Relaxed structures from a DFT study of the etch step (*O)2GeF2 + HF(g) → (*O)GeF3 + *OH (HF breaking the Ge-O back bond; once the site has reacted with 1 HF; Ge in place of the reacting Si atom) on α-cristobalite SiO2(101) with 4.9 single silanols per nm²

They can include metastable forms, forms that only their symmetry keeps from distorting, and reference structures, such as a clean host or a free molecule. Many lattices were held, and may come from another functional. Learned potentials proposed many of the starting structures, and made any amorphous part.

A slab (3 F, 1 Ge, 17 H, 63 O and 31 Si atoms), relaxed in r2SCAN+rVV10 with the first 40 atoms held:
115
Lattice="12.8567 0 0 -2.0524 12.6918 0 0 0 25" pbc="T T F"
H 7.08 2.814 6
H 3.353 5.987 6
H -0.375 9.16 6
H 8.755 12.333 6
H 1.73 0.184 6.474
H 10.859 3.357 6.474
H 7.132 6.53 6.474
H 3.405 9.703 6.474
O 5.86 1.102 7.332
O 2.133 4.275 7.332
O 11.262 7.448 7.332
O 7.535 10.621 7.332
Si 6.589 2.542 7.355
Si 2.862 5.715 7.355
Si -0.866 8.888 7.355
Si 8.264 12.061 7.355
Si 2.254 0.295 7.843
O 9.267 0.518 7.774
Si 11.383 3.467 7.843
O 5.539 3.691 7.774
Si 7.656 6.64 7.843
O 1.812 6.864 7.774
Si 3.929 9.813 7.843
O 10.941 10.037 7.774
O 0 2.816 7.898
O 9.129 5.989 7.898
O 5.402 9.162 7.898
O 1.675 12.335 7.898
Si 5.232 0.017 8.345
O 2.383 1.84 8.29
Si 1.505 3.19 8.345
O 11.512 5.013 8.29
Si 10.634 6.363 8.345
O 7.785 8.186 8.29
Si 6.907 9.536 8.345
O 4.058 11.358 8.29
O 7.806 2.577 8.414
O 4.078 5.75 8.414
O 0.351 8.923 8.414
O 9.481 12.096 8.414
Si 9.109 1.722 8.842
O 10.408 2.679 8.868
Si 5.378 4.893 8.851
O 6.683 5.843 8.866
Si 1.651 8.065 8.854
O 2.955 9.018 8.866
Si 10.78 11.238 8.851
O -0.773 12.193 8.865
O 5.256 0.637 9.839
O 1.534 3.869 9.806
O 10.645 7.007 9.825
O 6.91 10.148 9.835
O 8.943 1.141 10.344
O 5.186 4.298 10.343
O 10.578 10.67 10.348
O 1.441 7.494 10.351
O 0.134 2.179 11.214
Si 0.863 3.624 11.245
O 9.138 5.4 11.249
Si 4.519 0.436 11.259
Si 9.961 6.801 11.267
O 5.574 8.393 11.292
Si 6.215 9.885 11.277
O 1.769 11.676 11.299
O 3.419 1.621 11.452
O -0.191 4.798 11.576
O 8.974 8.03 11.602
O 5.019 10.924 11.573
Si 9.49 1.406 11.837
H 5.23 11.838 11.802
Si 5.659 4.454 11.884
Si 1.933 7.675 11.886
Si 11.078 10.877 11.875
O 10.941 0.779 12.102
O 7.145 3.846 12.109
O 3.401 7.044 12.084
O -0.318 10.23 12.085
O 9.571 2.971 12.21
O -1.605 12.444 12.241
O 5.737 5.989 12.339
O 2.049 9.232 12.3
Si 12.493 1.139 12.359
O 2.029 3.679 12.374
Si 8.673 4.314 12.361
O 11.124 6.785 12.395
Si 4.942 7.4 12.412
O 7.405 10.026 12.376
Si 1.22 10.609 12.393
O 5.584 0.577 12.496
H 5.858 1.482 12.698
Si 3.276 2.693 12.667
Si -0.413 5.913 12.737
Si 8.719 9.161 12.742
O 8.423 0.591 12.771
O 4.649 3.552 12.787
O 0.873 6.888 12.828
O 10.006 10.143 12.838
O -0.148 1.829 13.817
O 8.875 4.937 13.848
O 5.051 8.045 13.89
O 1.355 11.285 13.873
O 2.89 1.922 14.05
O -0.774 5.177 14.144
H 3.263 1.042 14.194
H 0.76 1.785 14.158
H 9.785 4.932 14.181
H 5.93 8.259 14.225
O 8.366 8.459 14.166
H -0.373 4.317 14.316
Ge 7.947 0.563 14.419
H 8.796 7.627 14.386
H 2.164 11.078 14.353
F 6.868 1.851 14.718
F 5.111 11.802 14.809
F 9.274 0.749 15.463

A slab (3 F, 1 Ge, 17 H, 63 O and 31 Si atoms), relaxed in r2SCAN+rVV10 with the first 40 atoms held:
115
Lattice="12.8567 0 0 -2.0524 12.6918 0 0 0 25" pbc="T T F"
H 7.08 2.814 6
H 3.353 5.987 6
H -0.375 9.16 6
H 8.755 12.333 6
H 1.73 0.184 6.474
H 10.859 3.357 6.474
H 7.132 6.53 6.474
H 3.405 9.703 6.474
O 5.86 1.102 7.332
O 2.133 4.275 7.332
O 11.262 7.448 7.332
O 7.535 10.621 7.332
Si 6.589 2.542 7.355
Si 2.862 5.715 7.355
Si -0.866 8.888 7.355
Si 8.264 12.061 7.355
Si 2.254 0.294 7.843
O 9.266 0.518 7.774
Si 11.383 3.467 7.843
O 5.539 3.691 7.774
Si 7.656 6.64 7.843
O 1.812 6.864 7.774
Si 3.929 9.813 7.843
O 10.942 10.037 7.774
O 0 2.816 7.898
O 9.129 5.989 7.898
O 5.402 9.162 7.898
O 1.675 12.335 7.898
Si 5.232 0.017 8.345
O 2.383 1.84 8.29
Si 1.505 3.19 8.345
O 11.512 5.013 8.29
Si 10.634 6.363 8.345
O 7.785 8.186 8.29
Si 6.907 9.536 8.345
O 4.058 11.358 8.29
O 7.806 2.577 8.414
O 4.078 5.75 8.414
O 0.351 8.923 8.414
O 9.48 12.096 8.414
Si 9.106 1.719 8.849
Si 10.777 11.237 8.849
O 10.409 2.671 8.871
Si 5.378 4.892 8.854
O 6.679 5.85 8.862
Si 1.651 8.065 8.854
O 2.954 9.022 8.865
O -0.775 12.19 8.865
O 1.545 3.88 9.803
O 10.649 7.047 9.807
O 6.943 10.156 9.829
O 5.269 0.597 9.856
O 5.207 4.296 10.344
O 10.534 10.666 10.336
O 8.919 1.122 10.355
O 1.456 7.495 10.352
H 5.408 12.001 10.9
O 0.169 2.203 11.22
O 9.106 5.488 11.215
Si 9.953 6.866 11.247
Si 4.522 0.442 11.288
Si 0.893 3.65 11.254
Si 6.222 9.989 11.265
O 1.627 11.742 11.271
O 5.435 8.587 11.36
O 5.177 11.227 11.433
O 3.539 1.714 11.501
O -0.162 4.832 11.577
O 8.976 8.106 11.581
Si 9.514 1.475 11.828
Si 5.687 4.538 11.875
Si 1.925 7.714 11.89
Si 11.052 10.875 11.855
O -0.368 10.167 12.031
O 10.965 0.827 12.067
O 9.617 3.061 12.057
O 7.165 3.937 12.134
O 3.385 7.086 12.138
O 5.783 6.115 12.199
O -1.592 12.442 12.194
Si 12.523 1.145 12.343
Si 8.702 4.374 12.324
O 2.032 9.284 12.265
Si 1.149 10.634 12.349
O 2.046 3.703 12.387
O 11.117 6.822 12.371
Si 4.927 7.467 12.429
O 7.383 10.081 12.393
O 5.556 0.508 12.53
H 4.128 12.461 12.594
Si 3.351 2.792 12.703
Si -0.419 5.955 12.721
Si 8.702 9.205 12.749
O 4.64 3.759 12.83
O 0.853 6.946 12.835
O 8.498 0.785 12.896
O 9.983 10.187 12.853
O -0.119 1.79 13.82
O 8.973 4.961 13.815
O 1.294 11.331 13.814
O 5.08 8.015 13.941
O 2.984 2.025 14.094
H 9.896 4.959 14.113
O -0.799 5.232 14.133
O 8.331 8.467 14.149
H 0.791 1.757 14.157
H 3.491 1.228 14.294
H 5.967 8.233 14.254
H -0.333 4.421 14.364
H 8.758 7.628 14.354
Ge 6.609 12.634 14.383
F 5.39 11.448 14.467
H 1.429 10.754 14.57
F 8.123 11.903 14.634
F 8.409 1.007 15.685
